Crystal record: CsRbLiInH6 (P3m1)

CsRbLiInH6 was built from Rb2LiAlH6 (P-3m1; itself a constructed crystal) by replacing 50% of the Rb by Cs in an ordered pattern, then replacing Al by In.

We optimised the atoms and lattice with plane-wave r2SCAN in our DFT code, keeping the symmetry. We then ran the hybrid HSE06 (our DFT code) and PBEsol+D3(BJ)+SOC (VASP) on the result. For comparison we relaxed it with PBEsol (our DFT code).

Computing times, on virtual CPUs of a shared AMD EPYC server
Method | k-points | One run
r2SCAN (our DFT code) | 5×5×6 | 41 s on 1 CPU
PBEsol (our DFT code) | 5×5×6 | 24 s on 1 CPU
PBEsol+D3(BJ)+SOC (VASP) | 5×5×6 | not given
r2SCAN+SOC (our DFT code) | 5×5×6 | 58 s on 1 CPU
mBEEF (VASP) | 5×5×6 | not given
HSE06 (our DFT code) | 3×3×3 | 33 s on 1 CPU
DD-r2SCANH (VASP) | 3×3×3 | not given
One run is the wall time to compute the 10-atom cell from scratch, at fixed geometry with those k-points, plus any analysis of its bands, orbitals and charges, which differs between methods. One run of DD-r2SCANH (VASP) leaves out the run for its permittivity.

The crystal is trigonal (P3m1). Its primitive cell in extended XYZ format, in Å:
10
Lattice="6.2066 0 0 -3.1033 5.3751 0 0 0 5.1337" pbc="T T T"
H -1.771 4.606 3.787
H 4.874 0.769 1.367
H 0 1.539 3.787
H 3.103 3.837 1.367
H 1.771 4.606 3.787
H 1.332 0.769 1.367
Li 0 0 0.014
In 0 0 2.583
Cs 0 3.583 1.2
Rb 3.103 1.792 3.843

Band gap (eV): r2SCAN gives 2.11, HSE06 gives 2.59, PBEsol gives 1.47, PBEsol+D3(BJ)+SOC gives 1.41
Formation energy (eV/atom): r2SCAN gives −0.202, PBEsol gives −0.155
Volume per atom (Å³): r2SCAN gives 17.13, PBEsol gives 16.34
Mean static permittivity: r2SCAN gives 9.8, PBEsol gives 10.7
Bulk modulus (GPa): PBEsol gives 18
Harmonic-mean electron mass (m_e): r2SCAN gives 0.453, PBEsol gives 0.438, PBEsol+D3(BJ)+SOC gives 0.433

In r2SCAN the gap is indirect; the valence edge is mainly H s. The hybrid DD-r2SCANH in the program VASP disagrees on the band gap, giving 3.88 eV. The cohesive energies that follow leave out zero-point motion and spin-orbit coupling. Auxiliary-field quantum Monte Carlo (AFQMC, in our DFT code with VASP) gives a cohesive energy of 2.15 ± 0.06 eV/atom at the r2SCAN geometry, while PBEsol gives 2.14, r2SCAN gives 2.14, Hartree-Fock gives 1.47 and the RPA on Hartree-Fock's orbitals gives 1.99.

At 0 K, r2SCAN finds no imaginary vibration at the zone centre.